Relaxed structures from a DFT study of the reaction Cl* + H* → HCl(g) (recombinative desorption) at the two atoms of one dimer (Si-Cl and Si-H) on otherwise clean Si(001)-2×1, with one P atom just under the site

They can include metastable forms and reference structures, such as a clean host or a free molecule. Learned potentials proposed many of the starting structures, and made any amorphous part.

A slab (ClH33PSi111, net moment 1 μB), relaxed in r2SCAN+rVV10 with the first 64 atoms held:
146
Lattice="15.3748 0 0 0 15.3748 0 0 0 22.5" pbc="T T F"
H 1.922 0.789 6
H 5.766 0.789 6
H 9.609 0.789 6
H 13.453 0.789 6
H 1.922 3.055 6
H 5.766 3.055 6
H 9.609 3.055 6
H 13.453 3.055 6
H 1.922 4.633 6
H 5.766 4.633 6
H 9.609 4.633 6
H 13.453 4.633 6
H 1.922 6.899 6
H 5.766 6.899 6
H 9.609 6.899 6
H 13.453 6.899 6
H 1.922 8.476 6
H 5.766 8.476 6
H 9.609 8.476 6
H 13.453 8.476 6
H 1.922 10.742 6
H 5.766 10.742 6
H 9.609 10.742 6
H 13.453 10.742 6
H 1.922 12.32 6
H 5.766 12.32 6
H 9.609 12.32 6
H 13.453 12.32 6
H 1.922 14.586 6
H 5.766 14.586 6
H 9.609 14.586 6
H 13.453 14.586 6
Si 1.922 1.922 6.968
Si 5.766 1.922 6.968
Si 9.609 1.922 6.968
Si 13.453 1.922 6.968
Si 1.922 5.766 6.968
Si 5.766 5.766 6.968
Si 9.609 5.766 6.968
Si 13.453 5.766 6.968
Si 1.922 9.609 6.968
Si 5.766 9.609 6.968
Si 9.609 9.609 6.968
Si 13.453 9.609 6.968
Si 1.922 13.453 6.968
Si 5.766 13.453 6.968
Si 9.609 13.453 6.968
Si 13.453 13.453 6.968
Si 0 1.922 8.327
Si 3.844 1.922 8.327
Si 7.687 1.922 8.327
Si 11.531 1.922 8.327
Si 0 5.766 8.327
Si 3.844 5.766 8.327
Si 7.687 5.766 8.327
Si 11.531 5.766 8.327
Si 0 9.609 8.327
Si 3.844 9.609 8.327
Si 7.687 9.609 8.327
Si 11.531 9.609 8.327
Si 0 13.453 8.327
Si 3.844 13.453 8.327
Si 7.687 13.453 8.327
Si 11.531 13.453 8.327
Si 3.861 0 9.69
Si 7.633 0.001 9.689
Si 11.542 -0.001 9.692
Si 15.306 0 9.684
Si 3.903 3.846 9.679
Si 7.675 3.841 9.677
Si 11.591 3.847 9.689
Si 15.356 3.844 9.687
Si 3.859 7.684 9.684
Si 7.637 7.689 9.672
Si 11.566 7.686 9.678
Si 15.317 7.687 9.683
Si 3.896 11.534 9.676
Si 7.669 11.531 9.683
Si 11.585 11.529 9.689
Si 15.347 11.531 9.688
Si 1.887 0 10.941
Si 1.955 3.841 10.941
Si 9.627 3.823 10.948
Si 1.896 7.683 10.947
Si 9.592 7.691 10.923
Si 1.945 11.532 10.937
Si 9.58 0.005 10.964
Si 9.627 11.528 10.954
Si 5.743 0.004 11.145
Si 13.421 0.005 11.149
Si 5.799 3.823 11.126
Si 13.481 3.841 11.146
Si 5.755 7.702 11.125
Si 13.435 7.686 11.145
Si 5.784 11.551 11.123
Si 13.471 11.528 11.152
Si 9.674 5.768 12.222
Si 1.919 1.921 12.271
Si 9.597 1.92 12.301
Si 1.954 5.759 12.273
Si 1.918 9.611 12.265
Si 9.642 9.596 12.254
Si 9.608 13.449 12.284
Si 1.919 13.451 12.267
Si 5.783 5.762 12.505
Si 13.447 5.763 12.548
Si 5.731 9.629 12.516
Si 5.77 1.923 12.561
Si 13.435 1.924 12.563
Si 13.438 9.604 12.563
Si 5.766 13.457 12.555
Si 13.444 13.455 12.557
P 7.86 5.739 13.638
Si 7.77 9.576 13.717
Si 0.1 1.817 13.804
Si 7.797 1.899 13.8
Si 3.738 2.034 13.801
Si 11.41 2.069 13.828
Si 3.778 5.654 13.828
Si 11.408 5.676 13.801
Si 0.118 5.863 13.797
Si 0.104 9.501 13.8
Si 3.729 9.731 13.801
Si 11.396 9.652 13.811
Si 3.734 13.348 13.8
Si 11.417 13.364 13.815
Si 0.102 13.559 13.803
Si 7.789 13.578 13.82
Si 2.855 0.004 14.536
Si 10.543 0.033 14.534
Si 1 3.839 14.543
Si 2.875 7.69 14.533
Si 0.991 11.532 14.536
Si 8.714 11.559 14.555
Si 8.545 3.881 14.864
Si 8.437 7.627 14.862
Si 10.842 7.653 14.948
Si 8.322 0.049 15.217
Si 0.651 7.682 15.247
Si 10.923 11.512 15.23
Si 0.632 0.001 15.256
Si 3.229 3.836 15.277
Si 10.913 3.896 15.302
Si 3.216 11.539 15.269
H 11.216 7.639 16.392
Cl 7.513 7.413 16.701

A slab (ClH33PSi111, net moment 1 μB), relaxed in r2SCAN+rVV10 with the first 64 atoms held:
146
Lattice="15.3748 0 0 0 15.3748 0 0 0 22.5" pbc="T T F"
H 1.922 0.789 6
H 5.766 0.789 6
H 9.609 0.789 6
H 13.453 0.789 6
H 1.922 3.055 6
H 5.766 3.055 6
H 9.609 3.055 6
H 13.453 3.055 6
H 1.922 4.633 6
H 5.766 4.633 6
H 9.609 4.633 6
H 13.453 4.633 6
H 1.922 6.899 6
H 5.766 6.899 6
H 9.609 6.899 6
H 13.453 6.899 6
H 1.922 8.476 6
H 5.766 8.476 6
H 9.609 8.476 6
H 13.453 8.476 6
H 1.922 10.742 6
H 5.766 10.742 6
H 9.609 10.742 6
H 13.453 10.742 6
H 1.922 12.32 6
H 5.766 12.32 6
H 9.609 12.32 6
H 13.453 12.32 6
H 1.922 14.586 6
H 5.766 14.586 6
H 9.609 14.586 6
H 13.453 14.586 6
Si 1.922 1.922 6.968
Si 5.766 1.922 6.968
Si 9.609 1.922 6.968
Si 13.453 1.922 6.968
Si 1.922 5.766 6.968
Si 5.766 5.766 6.968
Si 9.609 5.766 6.968
Si 13.453 5.766 6.968
Si 1.922 9.609 6.968
Si 5.766 9.609 6.968
Si 9.609 9.609 6.968
Si 13.453 9.609 6.968
Si 1.922 13.453 6.968
Si 5.766 13.453 6.968
Si 9.609 13.453 6.968
Si 13.453 13.453 6.968
Si 0 1.922 8.327
Si 3.844 1.922 8.327
Si 7.687 1.922 8.327
Si 11.531 1.922 8.327
Si 0 5.766 8.327
Si 3.844 5.766 8.327
Si 7.687 5.766 8.327
Si 11.531 5.766 8.327
Si 0 9.609 8.327
Si 3.844 9.609 8.327
Si 7.687 9.609 8.327
Si 11.531 9.609 8.327
Si 0 13.453 8.327
Si 3.844 13.453 8.327
Si 7.687 13.453 8.327
Si 11.531 13.453 8.327
Si 3.906 -0.001 9.681
Si 11.587 0 9.69
Si 15.351 0 9.691
Si 3.866 3.847 9.687
Si 7.641 3.844 9.682
Si 11.552 3.845 9.688
Si 15.319 3.844 9.682
Si 3.898 7.686 9.676
Si 7.66 7.69 9.667
Si 11.586 7.683 9.683
Si 15.355 7.686 9.686
Si 3.858 11.533 9.683
Si 7.631 11.53 9.686
Si 11.547 11.531 9.685
Si 15.311 11.532 9.68
Si 7.677 15.373 9.688
Si 1.951 0.003 10.939
Si 1.899 3.847 10.945
Si 1.952 7.689 10.943
Si 9.614 7.685 10.926
Si 1.889 11.535 10.939
Si 9.637 -0.001 10.962
Si 9.588 3.819 10.957
Si 9.586 11.525 10.952
Si 5.794 -0.001 11.135
Si 5.756 3.829 11.137
Si 13.435 3.831 11.138
Si 5.79 7.709 11.123
Si 13.474 7.681 11.141
Si 5.736 11.543 11.135
Si 13.426 11.537 11.138
Si 13.473 0.007 11.155
Si 9.625 5.763 12.236
Si 1.928 1.924 12.27
Si 9.625 1.908 12.301
Si 1.958 5.77 12.274
Si 1.918 9.613 12.266
Si 9.578 9.593 12.251
Si 9.6 13.444 12.282
Si 1.919 13.456 12.268
Si 5.776 1.912 12.548
Si 5.792 5.778 12.511
Si 13.465 5.754 12.538
Si 5.749 9.623 12.535
Si 13.46 9.61 12.537
Si 13.439 1.927 12.574
Si 5.767 13.459 12.553
Si 13.445 13.451 12.558
P 7.84 5.721 13.673
Si 3.748 1.813 13.797
Si 11.405 1.875 13.824
Si 0.11 2.033 13.801
Si 7.791 2.068 13.803
Si 0.125 5.652 13.802
Si 11.416 5.739 13.769
Si 3.782 5.879 13.827
Si 3.733 9.509 13.799
Si 11.413 9.57 13.757
Si 0.107 9.717 13.805
Si 7.783 9.676 13.757
Si 0.104 13.348 13.804
Si 7.791 13.366 13.814
Si 3.737 13.566 13.801
Si 11.418 13.568 13.818
Si 0.995 0.002 14.534
Si 8.67 0.042 14.546
Si 2.886 3.844 14.543
Si 0.999 7.686 14.533
Si 2.852 11.539 14.537
Si 10.485 11.562 14.535
Si 8.34 7.658 14.843
Si 10.624 3.836 14.855
Si 10.748 7.654 14.965
Si 10.89 0.023 15.226
Si 8.234 3.953 15.236
Si 8.273 11.502 15.231
Si 3.219 0.004 15.261
Si 0.659 3.843 15.261
Si 3.223 7.7 15.268
Si 0.627 11.533 15.262
H 11.184 7.669 16.39
Cl 7.47 7.456 16.706

A slab (H32PSi111, net moment 1 μB), relaxed in r2SCAN+rVV10 with the first 64 atoms held:
144
Lattice="15.3748 0 0 0 15.3748 0 0 0 22.5" pbc="T T F"
H 1.922 0.789 6
H 5.766 0.789 6
H 9.609 0.789 6
H 13.453 0.789 6
H 1.922 3.055 6
H 5.766 3.055 6
H 9.609 3.055 6
H 13.453 3.055 6
H 1.922 4.633 6
H 5.766 4.633 6
H 9.609 4.633 6
H 13.453 4.633 6
H 1.922 6.899 6
H 5.766 6.899 6
H 9.609 6.899 6
H 13.453 6.899 6
H 1.922 8.476 6
H 5.766 8.476 6
H 9.609 8.476 6
H 13.453 8.476 6
H 1.922 10.742 6
H 5.766 10.742 6
H 9.609 10.742 6
H 13.453 10.742 6
H 1.922 12.32 6
H 5.766 12.32 6
H 9.609 12.32 6
H 13.453 12.32 6
H 1.922 14.586 6
H 5.766 14.586 6
H 9.609 14.586 6
H 13.453 14.586 6
Si 1.922 1.922 6.968
Si 5.766 1.922 6.968
Si 9.609 1.922 6.968
Si 13.453 1.922 6.968
Si 1.922 5.766 6.968
Si 5.766 5.766 6.968
Si 9.609 5.766 6.968
Si 13.453 5.766 6.968
Si 1.922 9.609 6.968
Si 5.766 9.609 6.968
Si 9.609 9.609 6.968
Si 13.453 9.609 6.968
Si 1.922 13.453 6.968
Si 5.766 13.453 6.968
Si 9.609 13.453 6.968
Si 13.453 13.453 6.968
Si 0 1.922 8.327
Si 3.844 1.922 8.327
Si 7.687 1.922 8.327
Si 11.531 1.922 8.327
Si 0 5.766 8.327
Si 3.844 5.766 8.327
Si 7.687 5.766 8.327
Si 11.531 5.766 8.327
Si 0 9.609 8.327
Si 3.844 9.609 8.327
Si 7.687 9.609 8.327
Si 11.531 9.609 8.327
Si 0 13.453 8.327
Si 3.844 13.453 8.327
Si 7.687 13.453 8.327
Si 11.531 13.453 8.327
Si 3.907 -0.001 9.68
Si 7.675 0 9.687
Si 11.587 -0.001 9.688
Si 15.356 0 9.686
Si 3.865 3.848 9.686
Si 7.637 3.841 9.676
Si 11.556 3.844 9.683
Si 15.319 3.844 9.681
Si 3.902 7.686 9.677
Si 7.674 7.689 9.676
Si 11.585 7.685 9.689
Si 15.357 7.687 9.684
Si 3.853 11.533 9.684
Si 7.628 11.532 9.686
Si 11.54 11.529 9.69
Si 15.304 11.531 9.682
Si 1.953 0.003 10.938
Si 1.899 3.848 10.944
Si 9.586 3.806 10.941
Si 1.953 7.692 10.94
Si 1.883 11.537 10.94
Si 9.623 7.694 10.957
Si 9.576 11.531 10.959
Si 9.635 15.363 10.959
Si 5.794 -0.002 11.133
Si 5.756 3.831 11.135
Si 13.433 3.836 11.137
Si 5.798 7.709 11.122
Si 13.48 7.689 11.139
Si 5.732 11.546 11.133
Si 13.418 11.528 11.145
Si 13.478 15.372 11.144
Si 9.645 5.738 12.226
Si 1.927 1.924 12.267
Si 9.617 1.904 12.287
Si 1.956 5.773 12.268
Si 1.912 9.614 12.265
Si 9.593 9.61 12.29
Si 9.604 13.447 12.286
Si 1.918 13.458 12.27
Si 5.769 1.913 12.544
Si 5.788 5.78 12.509
Si 13.468 5.76 12.532
Si 5.742 9.624 12.53
Si 13.454 1.921 12.552
Si 13.441 9.604 12.555
Si 13.445 13.449 12.553
Si 5.767 13.461 12.552
P 7.844 5.726 13.668
Si 3.745 1.81 13.798
Si 11.431 1.804 13.81
Si 0.112 2.028 13.799
Si 7.788 2.052 13.787
Si 0.126 5.658 13.798
Si 11.431 5.84 13.776
Si 3.777 5.879 13.823
Si 3.727 9.509 13.795
Si 11.408 9.502 13.808
Si 0.099 9.713 13.805
Si 7.746 9.748 13.792
Si 0.099 13.345 13.804
Si 7.79 13.373 13.808
Si 3.737 13.566 13.8
Si 11.42 13.551 13.808
Si 8.68 7.723 14.398
Si 8.678 0.033 14.522
Si 2.876 3.842 14.533
Si 10.562 3.831 14.516
Si 1 7.688 14.535
Si 2.848 11.539 14.533
Si 10.535 11.53 14.523
Si 0.991 15.371 14.535
Si 8.293 3.937 15.199
Si 10.855 7.646 15.226
Si 3.216 0.001 15.263
Si 0.651 3.844 15.256
Si 3.227 7.7 15.268
Si 0.625 11.53 15.261
Si 8.314 11.543 15.258
Si 10.894 15.369 15.258

A slab (H32PSi111, net moment 1 μB), relaxed in r2SCAN+rVV10 with the first 64 atoms held:
144
Lattice="15.3748 0 0 0 15.3748 0 0 0 22.5" pbc="T T F"
H 1.922 0.789 6
H 5.766 0.789 6
H 9.609 0.789 6
H 13.453 0.789 6
H 1.922 3.055 6
H 5.766 3.055 6
H 9.609 3.055 6
H 13.453 3.055 6
H 1.922 4.633 6
H 5.766 4.633 6
H 9.609 4.633 6
H 13.453 4.633 6
H 1.922 6.899 6
H 5.766 6.899 6
H 9.609 6.899 6
H 13.453 6.899 6
H 1.922 8.476 6
H 5.766 8.476 6
H 9.609 8.476 6
H 13.453 8.476 6
H 1.922 10.742 6
H 5.766 10.742 6
H 9.609 10.742 6
H 13.453 10.742 6
H 1.922 12.32 6
H 5.766 12.32 6
H 9.609 12.32 6
H 13.453 12.32 6
H 1.922 14.586 6
H 5.766 14.586 6
H 9.609 14.586 6
H 13.453 14.586 6
Si 1.922 1.922 6.968
Si 5.766 1.922 6.968
Si 9.609 1.922 6.968
Si 13.453 1.922 6.968
Si 1.922 5.766 6.968
Si 5.766 5.766 6.968
Si 9.609 5.766 6.968
Si 13.453 5.766 6.968
Si 1.922 9.609 6.968
Si 5.766 9.609 6.968
Si 9.609 9.609 6.968
Si 13.453 9.609 6.968
Si 1.922 13.453 6.968
Si 5.766 13.453 6.968
Si 9.609 13.453 6.968
Si 13.453 13.453 6.968
Si 0 1.922 8.327
Si 3.844 1.922 8.327
Si 7.687 1.922 8.327
Si 11.531 1.922 8.327
Si 0 5.766 8.327
Si 3.844 5.766 8.327
Si 7.687 5.766 8.327
Si 11.531 5.766 8.327
Si 0 9.609 8.327
Si 3.844 9.609 8.327
Si 7.687 9.609 8.327
Si 11.531 9.609 8.327
Si 0 13.453 8.327
Si 3.844 13.453 8.327
Si 7.687 13.453 8.327
Si 11.531 13.453 8.327
Si 7.628 -0.001 9.686
Si 11.539 0.002 9.689
Si 15.305 0.001 9.683
Si 3.903 3.845 9.677
Si 7.673 3.841 9.676
Si 11.584 3.846 9.689
Si 15.358 3.844 9.684
Si 3.866 7.683 9.687
Si 7.636 7.69 9.677
Si 11.555 7.687 9.683
Si 15.32 7.687 9.681
Si 3.907 11.531 9.68
Si 7.675 11.531 9.687
Si 11.585 11.531 9.688
Si 15.356 11.532 9.686
Si 3.855 15.372 9.684
Si 1.954 3.841 10.94
Si 1.9 7.685 10.945
Si 9.586 7.724 10.941
Si 1.953 11.531 10.938
Si 1.884 15.371 10.941
Si 9.576 -0.001 10.959
Si 9.622 3.836 10.957
Si 9.634 11.542 10.96
Si 13.418 0.003 11.144
Si 5.798 3.821 11.123
Si 13.479 3.843 11.138
Si 5.756 7.7 11.136
Si 13.434 7.695 11.136
Si 5.794 11.532 11.135
Si 13.478 11.534 11.143
Si 5.733 15.359 11.134
Si 9.646 5.792 12.226
Si 1.911 1.919 12.264
Si 9.595 1.921 12.289
Si 1.956 5.76 12.27
Si 1.926 9.609 12.266
Si 9.619 9.626 12.288
Si 1.917 13.449 12.27
Si 9.605 13.459 12.285
Si 5.742 1.906 12.533
Si 5.789 5.75 12.51
Si 13.468 5.771 12.53
Si 5.768 9.617 12.546
Si 13.44 1.927 12.554
Si 13.454 9.61 12.551
Si 5.767 13.443 12.553
Si 13.445 13.457 12.551
P 7.846 5.803 13.668
Si 0.098 1.818 13.804
Si 7.748 1.781 13.792
Si 3.726 2.023 13.795
Si 11.408 2.028 13.809
Si 3.778 5.653 13.825
Si 11.431 5.692 13.777
Si 0.125 5.871 13.798
Si 0.112 9.503 13.799
Si 7.789 9.477 13.787
Si 3.742 9.721 13.797
Si 11.432 9.725 13.81
Si 3.737 13.34 13.801
Si 11.421 13.357 13.809
Si 7.792 13.53 13.808
Si 0.099 13.559 13.803
Si 8.683 3.806 14.398
Si 10.536 0.002 14.527
Si 0.999 3.841 14.537
Si 2.873 7.688 14.533
Si 10.566 7.701 14.522
Si 0.988 11.533 14.539
Si 8.681 11.495 14.522
Si 2.846 15.367 14.532
Si 10.858 3.886 15.227
Si 8.295 7.592 15.198
Si 0.624 0 15.257
Si 3.226 3.831 15.269
Si 0.648 7.686 15.253
Si 3.214 11.53 15.263
Si 10.897 11.537 15.256
Si 8.314 15.36 15.259
